YInOSe (Pmm2)

This crystal was built from YTlOSe (Pmm2; itself a randomly generated crystal) by replacing Tl by In.

Structure relaxed by PBE in the program VASP. Also run on that structure: the hybrid PBE0@PBE (GPAW) and r2SCAN (VASP). Relaxed separately: the machine-learned potential MACE-MPA-0.

Computing times, on virtual CPUs of a shared server
Method | k-points | One run
PBE (VASP) | 7×6×4 | not given
r2SCAN (VASP) | 7×6×4 | not given
PBE0@PBE (GPAW) | 4×3×2 | 70 s on 2 CPUs
MACE-MPA-0 | n/a | under 1 s on 1 CPU
One run is the wall time to compute the 4-atom cell from scratch, at fixed geometry with those k-points, plus any analysis of its bands, orbitals and charges, which differs between methods.

A machine-learned potential finds that this structure, once disturbed, distorts and gains at least 102 meV per atom. The PBE0@PBE k-mesh misses a band edge, which was reached by a step of 0.16 eV along the PBE bands.

data_YInOSe
_symmetry_space_group_name_H-M 'Pmm2'
_symmetry_Int_Tables_number 25
_cell_length_a 3.811
_cell_length_b 4.636
_cell_length_c 6.475
_cell_angle_alpha 90
_cell_angle_beta 90
_cell_angle_gamma 90
loop_
_atom_site_label
_atom_site_fract_x
_atom_site_fract_y
_atom_site_fract_z
O1 0.5 0 0.8121
Se1 0 0.5 0.2054
Y1 0 0 0.9558
In1 0.5 0.5 0.5566

Y has 2 O at 2.12 and 2 Se at 2.83 Å; In has 2 O at 2.85 and 2 Se at 2.97 Å.

Property | PBE | PBE0@PBE | MACE-MPA-0 | r2SCAN
Band gap (eV) | 0.13 | 1.31 | n/a | 0.28
Formation energy (eV/atom) | −1.607 | n/a | −1.654 | n/a
Volume per atom (Å³) | 28.60 | n/a | 29.25 | n/a

At 0 K, MACE-MPA-0 finds it unstable, with imaginary vibration at the zone centre (down to 31i cm⁻¹).